Relaxed structures from a DFT study of these cases:
- an N vacancy with added 2 F near the interface of Si3N4 on Si(001)
- an N vacancy near the interface of Si3N4 on Si(001)

They can include metastable forms and reference structures, such as a clean host or a free molecule. Learned potentials proposed many of the starting structures, and made any amorphous part.

A periodic cell (F2H18N71Si163, charge +1), relaxed in r2SCAN:
254
Lattice="11.5491 0 0 0 11.5491 0 0.5542 0.4135 28.1478" pbc="T T T"
N 6.849 3.525 0.028
N 11.391 5.021 0.089
Si 6.558 8.947 0.056
N 6.554 10.635 0.129
H 0.093 5.988 0.259
N 4.028 3.926 0.469
N 4.155 0.221 0.58
Si 9.71 0.449 0.802
Si 9.918 4.551 0.986
Si 9.71 8.455 0.985
Si 2.471 3.455 1.149
Si 5.632 3.794 1.217
Si 2.549 11.515 1.246
Si 2.813 7.724 1.326
Si 5.645 11.414 1.418
Si 5.206 7.831 1.552
Si 9.968 2.365 2.216
Si 2.123 5.664 2.341
Si 9.766 6.385 2.381
Si 5.883 5.806 2.508
Si 9.627 10.202 2.486
Si 5.993 1.917 2.578
Si 2.165 9.634 2.579
Si 2.268 1.804 2.709
Si 5.716 9.677 2.933
Si 8.038 2.166 3.72
Si 0.186 6.061 3.698
Si 0.203 2.153 3.784
Si 7.871 6.051 3.771
Si 0.1 9.887 3.763
Si 3.965 5.775 3.886
Si 7.824 9.851 3.955
Si 4.148 1.936 4.054
Si 3.84 9.737 4.221
Si 0.191 4.114 5.102
Si 7.935 4.082 5.112
Si 0.173 7.932 5.136
Si 0.172 0.23 5.183
Si 7.899 0.277 5.218
Si 7.858 7.889 5.238
Si 4.053 3.933 5.299
Si 3.955 7.703 5.317
Si 4.01 0.128 5.489
Si 9.838 4.066 6.503
Si 9.818 7.869 6.544
Si 9.82 0.191 6.584
Si 2.07 4.04 6.557
Si 6.029 4.04 6.555
Si 5.938 7.848 6.595
Si 2.027 7.856 6.608
Si 2.018 0.213 6.679
Si 6.019 0.197 6.673
Si 9.827 2.16 7.9
Si 9.829 5.955 7.919
Si 9.822 9.787 7.931
Si 2.049 2.162 7.976
Si 5.989 2.155 7.97
Si 2.066 5.942 7.952
Si 5.983 5.942 7.951
Si 2.078 9.781 7.963
Si 5.986 9.771 7.961
Si 4.021 2.166 9.281
Si 7.928 2.16 9.297
Si 11.698 2.164 9.336
Si 11.722 5.944 9.324
Si 4.024 5.969 9.274
Si 7.911 5.959 9.294
Si 4.033 9.793 9.288
Si 7.907 9.77 9.315
Si 11.728 9.765 9.336
Si 4.036 0.2 10.583
Si 7.915 0.204 10.595
Si 11.73 0.193 10.616
Si 4.018 4.08 10.664
Si 7.9 4.073 10.689
Si 11.727 4.073 10.727
Si 7.916 7.85 10.693
Si 11.742 7.837 10.721
Si 4.04 7.868 10.675
Si 2.121 0.226 11.941
Si 5.971 0.245 11.909
Si 5.941 4.09 12.017
Si 5.974 7.857 12.034
Si 9.822 11.697 11.968
Si 2.127 4.099 12.073
Si 9.808 4.085 12.072
Si 9.821 7.816 12.09
Si 2.135 7.853 12.086
Si 6.047 9.876 13.236
Si 2.168 2.126 13.335
Si 5.903 2.141 13.311
Si 9.82 2.085 13.27
Si 2.101 9.873 13.303
Si 9.822 9.785 13.358
Si 5.954 5.956 13.474
Si 9.808 5.943 13.552
Si 2.163 5.959 13.56
Si 7.871 2.026 14.54
Si 4.105 10 14.495
Si 11.757 2.075 14.588
Si 7.897 9.757 14.691
Si 11.754 9.794 14.72
Si 4.033 2.251 14.785
Si 7.834 5.865 14.898
Si 11.762 5.95 14.921
Si 4.115 6.016 14.981
Si 4.158 8.238 15.944
Si 4.114 0.257 16.023
Si 7.881 11.735 15.957
Si 11.572 11.783 16.014
Si 7.889 3.76 16.067
Si 11.718 3.86 16.081
Si 7.782 7.874 16.142
Si 11.835 7.957 16.219
Si 4.124 4.035 16.429
Si 2.058 11.418 17.056
H 9.637 9.783 17.154
Si 9.805 3.175 17.287
Si 9.752 8.29 17.306
Si 9.673 0.704 17.391
Si 2.362 8.543 17.364
Si 6.051 11.699 17.402
Si 2.002 3.768 17.547
Si 5.917 8.529 17.471
Si 6.194 3.255 17.639
F 2.413 2.242 18.035
N 2.066 10.144 18.202
N 6.068 10.132 18.19
N 6.262 1.567 18.449
N 2.767 7.343 18.536
N 5.65 7.361 18.73
F 0.53 0.952 18.843
H 6.4 6.682 18.833
N 9.784 4.002 18.872
H 11.59 7.175 18.909
H 6.785 10.083 18.929
N 6.65 4.332 18.969
N 1.333 4.519 18.993
Si 4.189 6.803 19.418
N 4.012 5.073 19.458
N 11.062 9.903 19.509
Si 1.359 7.305 19.556
Si 9.786 8.666 19.616
Si 9.795 11.119 19.567
Si 8.222 4.052 19.7
Si 11.309 4.181 19.752
Si 1.194 10.138 19.781
N 8.623 9.955 20.081
Si 6.395 1.674 20.227
Si 5.363 4.274 20.208
Si 2.471 4.901 20.308
Si 11.913 1.146 20.454
N 1.671 8.731 20.505
N 7.801 2.61 20.645
N 11.912 2.804 20.647
N 5.083 2.68 20.712
N 10.324 0.619 20.787
N 1.746 6.341 20.858
H 3.986 10.272 20.879
N 1.499 11.469 20.921
N 9.284 7.714 20.992
H 9.709 1.366 21.108
N 8.39 5.034 21.11
H 6.066 8.606 21.097
N 4.163 7.157 21.188
N 10.963 5.038 21.255
N 5.974 0.528 21.5
Si 2.592 7.744 21.539
H 6.51 5.772 21.618
Si 8.303 9.145 21.616
N 5.776 5.077 21.682
Si 9.606 6.123 21.699
N 3.077 4.348 21.832
N 6.58 9.163 21.779
N 3.967 10.374 21.896
Si 8.252 3.592 22.034
Si 11.218 3.492 22.062
Si 4.869 1.762 22.167
Si 4.281 5.688 22.231
Si 5.684 10.542 22.311
Si 2.638 11.435 22.294
N 3.155 1.542 22.38
N 9.749 2.81 22.429
H 11.581 8.78 22.525
H 11.008 11.458 22.828
Si 2.497 3.076 22.854
N 11.301 7.957 23.047
N 2.404 8.085 23.123
N 0.804 3.005 23.208
N 8.951 9.51 23.227
N 9.3 6.387 23.432
N 7.945 3.797 23.747
N 5.429 2.012 23.818
Si 9.815 8.064 23.843
N 10.886 11.478 23.84
N 8.211 0.929 23.859
Si 9.072 2.41 23.943
N 4.212 5.933 23.927
Si 1.099 7.414 23.933
N 2.103 10.816 23.863
N 6.041 10.804 24.013
N 1.352 5.769 24.081
Si 9.216 11.058 24.185
H 4.437 7.903 24.258
N 3.069 3.51 24.386
Si 2.665 9.221 24.36
Si 6.577 0.863 24.453
H 0.592 5.264 24.531
Si 8.382 5.316 24.502
N 4.3 8.8 24.714
Si 11.969 2.723 24.846
Si 2.816 5.187 24.753
Si 0.789 11.515 24.808
N 7.037 6.298 24.895
Si 5.493 5.627 25.03
N 10.262 2.494 25.092
Si 4.459 2.779 25.077
N 1.394 8.401 25.341
Si 5.556 9.752 25.307
N 1.279 1.47 25.544
N 10.091 8.382 25.564
N 5.23 4.124 25.795
N 11.942 4.073 25.895
N 8.796 10.821 25.859
N 9.112 4.876 26.026
N 6.571 0.999 26.193
N 11.888 10.687 26.177
N 3.916 1.715 26.319
Si 10.304 3.714 26.266
N 6.976 8.829 26.293
Si 11.659 9.01 26.286
Si 8.813 9.211 26.365
N 2.804 5.328 26.489
Si 6.761 7.067 26.458
N 4.743 10.567 26.534
N 5.186 6.504 26.577
Si 5.031 0.623 27.009
Si 2.298 1.704 26.95
H 4.041 10.024 27.02
Si 7.999 11.929 27.036
Si 4.432 5.05 27.077
Si 1.407 4.564 27.161
H 10.275 3.254 27.651
Si 8.577 5.077 27.695
N 7.785 6.576 27.7
N 9.039 1.32 27.895
N 2.048 3.172 27.941
Si 11.999 11.055 27.851
H 2.99 8.327 28.042
N 2.035 11.873 28.007
H 7.74 2.97 28.119
H 8.377 7.306 28.087
N 8.839 8.994 28.074
N 11.605 9.22 28.052

A periodic cell (F2H18N71Si163, charge +1), relaxed in HSE06:
254
Lattice="11.5491 0 0 0 11.5491 0 0.5542 0.4135 28.1478" pbc="T T T"
N 6.853 3.524 0.037
Si 6.548 8.938 0.045
N 11.397 5 0.106
N 6.539 10.625 0.126
H 0.075 5.976 0.246
N 4.032 3.932 0.472
N 4.148 0.217 0.581
Si 9.699 0.442 0.805
Si 9.917 4.542 0.989
Si 9.704 8.457 0.977
Si 2.478 3.457 1.149
Si 5.633 3.795 1.218
Si 2.543 11.515 1.246
Si 2.817 7.721 1.349
Si 5.635 11.406 1.416
Si 5.207 7.828 1.565
Si 9.961 2.358 2.217
Si 2.125 5.657 2.346
Si 9.769 6.382 2.377
Si 5.885 5.802 2.513
Si 9.626 10.199 2.487
Si 5.988 1.913 2.576
Si 2.168 9.637 2.588
Si 2.268 1.803 2.709
Si 5.715 9.676 2.938
Si 8.034 2.162 3.72
Si 0.187 6.059 3.698
Si 0.201 2.152 3.783
Si 7.874 6.05 3.773
Si 0.101 9.886 3.765
Si 3.966 5.774 3.888
Si 7.824 9.851 3.957
Si 4.147 1.935 4.057
Si 3.841 9.741 4.229
Si 0.189 4.113 5.103
Si 7.934 4.08 5.112
Si 0.175 7.931 5.136
Si 0.171 0.231 5.184
Si 7.899 0.277 5.22
Si 7.859 7.889 5.239
Si 4.053 3.933 5.301
Si 3.956 7.703 5.316
Si 4.01 0.131 5.494
Si 9.838 4.065 6.504
Si 9.819 7.869 6.545
Si 9.82 0.192 6.586
Si 2.069 4.04 6.557
Si 6.03 4.04 6.555
Si 5.939 7.849 6.595
Si 2.028 7.856 6.608
Si 2.016 0.215 6.68
Si 6.021 0.199 6.676
Si 9.827 2.16 7.902
Si 9.829 5.955 7.919
Si 9.823 9.787 7.931
Si 2.049 2.164 7.979
Si 5.99 2.157 7.972
Si 2.066 5.943 7.952
Si 5.983 5.943 7.951
Si 2.079 9.782 7.963
Si 5.986 9.772 7.962
Si 4.021 2.168 9.282
Si 7.929 2.162 9.298
Si 11.697 2.166 9.338
Si 11.722 5.946 9.325
Si 4.025 5.971 9.274
Si 7.911 5.96 9.293
Si 4.033 9.794 9.288
Si 7.907 9.771 9.315
Si 11.728 9.767 9.336
Si 4.037 0.201 10.583
Si 7.916 0.206 10.595
Si 11.73 0.195 10.616
Si 4.019 4.083 10.665
Si 7.901 4.075 10.69
Si 11.728 4.076 10.728
Si 11.742 7.839 10.722
Si 4.04 7.87 10.676
Si 7.915 7.851 10.692
Si 2.121 0.229 11.941
Si 5.972 0.246 11.909
Si 5.942 4.093 12.018
Si 5.975 7.859 12.036
Si 9.822 11.701 11.969
Si 2.128 4.102 12.073
Si 9.808 4.09 12.073
Si 9.818 7.82 12.088
Si 2.135 7.855 12.087
Si 6.05 9.879 13.236
Si 2.169 2.128 13.335
Si 5.904 2.142 13.312
Si 9.822 2.089 13.27
Si 2.1 9.877 13.303
Si 9.821 9.788 13.357
Si 5.955 5.958 13.476
Si 9.805 5.948 13.55
Si 2.163 5.962 13.559
Si 7.873 2.03 14.54
Si 4.105 10.003 14.492
Si 11.758 2.081 14.588
Si 7.898 9.762 14.695
Si 11.752 9.798 14.717
Si 4.035 2.251 14.784
Si 7.835 5.869 14.902
Si 11.759 5.959 14.916
Si 4.114 6.016 14.981
Si 4.157 8.24 15.941
Si 11.572 0.237 16.01
Si 4.12 0.256 16.02
Si 7.886 11.742 15.959
Si 7.886 3.76 16.07
Si 11.712 3.871 16.076
Si 7.785 7.88 16.144
Si 11.835 7.964 16.217
Si 4.125 4.033 16.429
Si 2.059 11.42 17.056
H 9.645 9.806 17.15
Si 9.804 3.176 17.287
Si 9.756 8.31 17.304
Si 9.681 0.707 17.39
Si 2.36 8.546 17.361
Si 6.055 11.703 17.402
Si 1.997 3.772 17.54
Si 5.915 8.533 17.468
Si 6.192 3.251 17.645
F 2.387 2.228 17.984
N 2.066 10.145 18.197
N 6.079 10.135 18.181
N 6.257 1.571 18.453
N 2.765 7.341 18.528
N 5.638 7.365 18.724
F 0.532 0.937 18.844
H 6.39 6.692 18.834
N 9.783 3.997 18.872
H 11.594 7.19 18.887
H 6.798 10.084 18.914
N 6.647 4.328 18.971
N 1.332 4.511 18.993
Si 4.182 6.803 19.417
N 4.01 5.073 19.454
Si 1.361 7.306 19.545
N 11.069 9.899 19.506
Si 9.793 8.666 19.619
Si 9.808 11.114 19.563
Si 8.22 4.05 19.702
Si 11.307 4.175 19.754
Si 1.199 10.138 19.777
N 8.637 9.953 20.08
Si 6.39 1.685 20.23
Si 5.36 4.276 20.211
Si 2.47 4.903 20.303
Si 11.916 1.139 20.453
N 1.677 8.728 20.495
N 7.797 2.616 20.648
N 11.909 2.799 20.646
N 5.08 2.685 20.719
N 10.329 0.615 20.783
N 1.74 6.34 20.849
H 3.983 10.267 20.893
N 1.505 11.466 20.917
N 9.288 7.717 20.995
H 9.717 1.364 21.103
N 8.39 5.035 21.11
H 6.073 8.618 21.102
N 4.154 7.152 21.185
N 10.958 5.031 21.255
N 5.973 0.538 21.504
Si 2.585 7.738 21.534
H 6.51 5.768 21.616
Si 8.311 9.149 21.615
N 5.772 5.081 21.679
Si 9.606 6.124 21.702
N 3.075 4.351 21.827
N 6.588 9.181 21.774
N 3.971 10.384 21.905
Si 8.257 3.594 22.034
Si 11.215 3.486 22.06
Si 4.867 1.764 22.172
Si 4.275 5.685 22.226
Si 5.688 10.553 22.314
Si 2.638 11.44 22.294
N 3.153 1.546 22.379
N 9.747 2.801 22.424
H 11.579 8.753 22.515
H 10.995 11.474 22.834
Si 2.495 3.08 22.851
N 11.296 7.94 23.047
N 2.397 8.087 23.118
N 0.804 3.012 23.206
N 8.956 9.513 23.225
N 9.289 6.391 23.432
N 7.955 3.798 23.744
N 5.426 2.008 23.823
Si 9.812 8.065 23.839
N 10.878 11.488 23.845
N 8.21 0.931 23.872
Si 9.075 2.41 23.943
N 4.21 5.93 23.923
Si 1.098 7.412 23.936
N 2.092 10.823 23.857
N 6.044 10.803 24.017
N 1.359 5.771 24.096
Si 9.211 11.058 24.192
H 4.42 7.909 24.266
N 3.066 3.505 24.385
Si 2.654 9.23 24.35
Si 6.575 0.861 24.459
Si 8.382 5.315 24.504
H 0.604 5.265 24.552
N 4.288 8.81 24.712
Si 11.975 2.731 24.846
Si 2.822 5.182 24.757
Si 0.782 11.523 24.807
N 7.034 6.287 24.902
Si 5.486 5.624 25.03
N 10.269 2.509 25.086
Si 4.453 2.772 25.08
N 1.384 8.413 25.331
Si 5.551 9.752 25.307
N 1.278 1.473 25.545
N 10.085 8.389 25.558
N 5.218 4.123 25.792
N 11.945 4.075 25.901
N 8.783 10.817 25.861
N 9.114 4.88 26.028
N 6.564 0.995 26.197
N 11.882 10.696 26.174
N 3.913 1.707 26.32
Si 10.306 3.719 26.267
N 6.97 8.823 26.295
Si 11.648 9.022 26.275
Si 8.806 9.209 26.364
N 2.804 5.323 26.493
Si 6.757 7.059 26.459
N 4.744 10.56 26.539
N 5.182 6.498 26.572
Si 5.029 0.615 27.012
Si 2.298 1.701 26.953
H 4.035 10.02 27.014
Si 7.989 11.922 27.041
Si 4.43 5.045 27.077
Si 1.412 4.556 27.167
H 10.263 3.241 27.65
Si 8.575 5.076 27.695
N 7.778 6.573 27.705
Si 11.989 11.057 27.849
N 9.028 1.309 27.903
N 2.058 3.169 27.945
N 11.592 9.229 28.04
N 2.025 11.873 28.012
H 7.744 2.971 28.128
H 8.37 7.307 28.083
H 2.995 8.324 28.067
N 8.83 8.988 28.071

A periodic cell (F2H18N71Si163, net moment 1 μB), relaxed in HSE06:
254
Lattice="11.5491 0 0 0 11.5491 0 0.5542 0.4135 28.1478" pbc="T T T"
N 6.854 3.529 0.034
Si 6.544 8.941 0.037
N 11.398 5.003 0.109
N 6.536 10.628 0.121
H 0.078 5.978 0.251
N 4.032 3.933 0.469
N 4.146 0.221 0.577
Si 9.696 0.444 0.801
Si 9.914 4.548 0.987
Si 9.7 8.461 0.972
Si 2.478 3.457 1.147
Si 5.633 3.798 1.215
Si 2.542 11.517 1.242
Si 2.819 7.723 1.348
Si 5.634 11.409 1.412
Si 5.209 7.832 1.562
Si 9.959 2.361 2.214
Si 2.126 5.66 2.346
Si 9.768 6.387 2.377
Si 5.885 5.805 2.511
Si 9.626 10.201 2.485
Si 5.988 1.915 2.573
Si 2.17 9.639 2.587
Si 2.268 1.805 2.706
Si 5.716 9.68 2.935
Si 8.034 2.163 3.719
Si 0.189 6.06 3.698
Si 0.201 2.153 3.779
Si 7.875 6.052 3.773
Si 0.102 9.888 3.764
Si 3.968 5.776 3.888
Si 7.826 9.852 3.956
Si 4.148 1.938 4.054
Si 3.844 9.743 4.228
Si 0.193 4.113 5.101
Si 7.937 4.08 5.112
Si 0.178 7.933 5.137
Si 0.173 0.233 5.183
Si 7.901 0.278 5.22
Si 7.861 7.89 5.24
Si 4.057 3.934 5.301
Si 3.959 7.705 5.317
Si 4.012 0.134 5.492
Si 9.842 4.061 6.502
Si 9.823 7.868 6.545
Si 9.823 0.192 6.586
Si 2.073 4.04 6.558
Si 6.033 4.042 6.557
Si 2.032 7.857 6.611
Si 5.942 7.85 6.598
Si 2.019 0.216 6.68
Si 6.021 0.203 6.674
Si 9.832 2.159 7.904
Si 9.838 5.951 7.915
Si 9.828 9.787 7.932
Si 2.054 2.164 7.982
Si 5.994 2.158 7.974
Si 2.073 5.941 7.954
Si 5.991 5.943 7.955
Si 2.082 9.784 7.965
Si 5.987 9.777 7.961
Si 4.027 2.167 9.287
Si 7.933 2.162 9.301
Si 11.703 2.163 9.343
Si 11.728 5.942 9.326
Si 4.032 5.97 9.278
Si 7.925 5.956 9.292
Si 0.184 9.766 9.34
Si 4.037 9.796 9.292
Si 7.908 9.776 9.311
Si 4.041 0.202 10.591
Si 7.923 0.207 10.6
Si 11.737 0.192 10.624
Si 4.027 4.082 10.672
Si 7.912 4.073 10.696
Si 11.737 4.073 10.733
Si 11.749 7.835 10.723
Si 4.046 7.869 10.679
Si 7.926 7.852 10.678
Si 5.979 0.238 11.915
Si 2.127 0.226 11.953
Si 5.952 4.086 12.025
Si 5.993 7.838 12.023
Si 9.828 11.705 11.977
Si 2.137 4.098 12.082
Si 9.82 4.087 12.081
Si 2.141 7.85 12.091
Si 9.82 7.848 12.079
Si 6.081 9.849 13.217
Si 2.173 2.128 13.348
Si 5.913 2.136 13.319
Si 9.847 2.087 13.289
Si 2.109 9.867 13.31
Si 9.861 9.803 13.379
Si 5.941 5.949 13.488
Si 9.79 5.974 13.522
Si 2.163 5.959 13.569
Si 7.888 2.021 14.543
Si 4.14 9.947 14.455
Si 11.776 2.082 14.626
Si 7.92 9.762 14.691
Si 4.044 2.199 14.794
Si 11.781 9.869 14.756
Si 7.833 5.865 14.895
Si 11.729 6.013 14.884
Si 4.103 5.974 15.019
Si 4.143 8.218 15.949
Si 11.665 3.941 16.028
Si 4.182 11.717 15.962
Si 7.955 11.737 15.968
Si 11.786 0.276 16.113
Si 7.872 3.756 16.07
Si 7.79 7.876 16.14
Si 11.843 7.999 16.209
Si 4.07 3.95 16.468
H 9.629 9.814 17.158
Si 9.803 3.18 17.277
Si 9.761 8.318 17.297
Si 2.297 11.589 17.317
Si 9.776 0.708 17.359
Si 2.351 8.58 17.378
Si 6.098 11.689 17.368
Si 1.895 3.82 17.471
Si 5.913 8.526 17.457
Si 6.172 3.228 17.642
N 2.106 10.126 18.244
N 6.104 10.125 18.164
F 2.834 1.116 18.407
N 6.267 1.557 18.444
N 2.748 7.348 18.537
N 5.63 7.365 18.725
H 6.374 6.683 18.829
F 0.461 1.024 18.859
N 9.776 3.994 18.873
H 11.575 7.184 18.9
H 6.834 10.068 18.885
N 6.638 4.318 18.962
N 1.308 4.524 18.997
Si 4.167 6.806 19.409
N 4.003 5.075 19.452
N 11.074 9.91 19.506
Si 9.815 11.131 19.549
Si 1.345 7.297 19.552
Si 9.801 8.679 19.609
Si 8.211 4.046 19.693
Si 11.296 4.179 19.759
Si 1.211 10.132 19.78
N 8.641 9.964 20.07
Si 6.384 1.68 20.215
Si 5.352 4.274 20.198
Si 2.461 4.895 20.29
Si 11.897 1.151 20.467
N 1.635 8.714 20.527
N 7.788 2.616 20.65
N 5.075 2.683 20.711
N 11.903 2.813 20.671
N 10.314 0.612 20.806
N 1.736 6.328 20.855
H 3.971 10.27 20.886
N 1.481 11.469 20.928
N 9.288 7.728 20.992
H 9.692 1.36 21.105
N 8.376 5.04 21.102
H 6.078 8.635 21.078
N 4.147 7.152 21.185
N 10.943 5.042 21.262
N 5.967 0.541 21.502
Si 2.573 7.727 21.535
H 6.497 5.769 21.603
Si 8.311 9.163 21.599
N 5.765 5.076 21.673
Si 9.591 6.131 21.692
N 3.069 4.347 21.823
N 6.586 9.189 21.764
N 3.962 10.388 21.899
Si 8.242 3.602 22.029
Si 11.204 3.504 22.07
Si 4.858 1.766 22.161
Si 4.266 5.682 22.215
Si 5.68 10.557 22.302
Si 2.625 11.444 22.283
N 3.145 1.548 22.382
N 9.736 2.818 22.432
H 11.579 8.728 22.474
Si 2.484 3.082 22.847
H 10.986 11.487 22.831
N 11.294 7.947 23.051
N 2.398 8.08 23.124
N 0.794 3.024 23.217
N 8.949 9.523 23.22
N 9.274 6.402 23.425
N 7.939 3.807 23.745
N 5.418 2.01 23.817
Si 9.804 8.074 23.827
N 10.872 11.497 23.843
N 8.203 0.938 23.872
Si 9.063 2.421 23.942
N 4.204 5.927 23.918
Si 1.093 7.415 23.936
N 2.088 10.825 23.856
N 6.037 10.806 24.01
N 1.35 5.774 24.103
Si 9.206 11.065 24.184
H 4.416 7.913 24.261
Si 2.649 9.232 24.344
N 3.058 3.506 24.384
Si 6.567 0.864 24.45
Si 8.374 5.324 24.496
H 0.595 5.267 24.554
N 4.283 8.812 24.713
Si 11.964 2.732 24.849
Si 2.816 5.183 24.752
Si 0.778 11.525 24.801
N 7.025 6.293 24.9
Si 5.478 5.625 25.023
N 10.256 2.513 25.09
Si 4.447 2.774 25.072
N 1.381 8.415 25.334
Si 5.545 9.757 25.299
N 1.269 1.475 25.548
N 10.079 8.393 25.552
N 5.213 4.124 25.789
N 11.935 4.074 25.909
N 8.779 10.821 25.856
N 9.108 4.893 26.024
N 6.559 0.997 26.192
N 11.876 10.699 26.17
N 3.909 1.709 26.317
Si 10.295 3.726 26.266
N 6.965 8.827 26.292
Si 11.643 9.025 26.269
Si 8.802 9.213 26.357
N 2.8 5.322 26.492
Si 6.748 7.063 26.455
N 4.742 10.562 26.537
N 5.175 6.5 26.57
Si 2.293 1.703 26.949
Si 5.026 0.619 27.007
H 4.027 10.025 27.005
Si 7.985 11.925 27.034
Si 4.426 5.045 27.072
Si 1.409 4.556 27.167
H 10.239 3.25 27.649
Si 8.572 5.084 27.691
N 7.769 6.578 27.704
Si 11.985 11.059 27.844
N 9.022 1.309 27.902
N 2.056 3.169 27.945
N 11.588 9.232 28.036
N 2.022 11.874 28.009
H 7.745 2.976 28.124
H 8.362 7.313 28.077
H 2.996 8.325 28.066
N 8.827 8.991 28.066
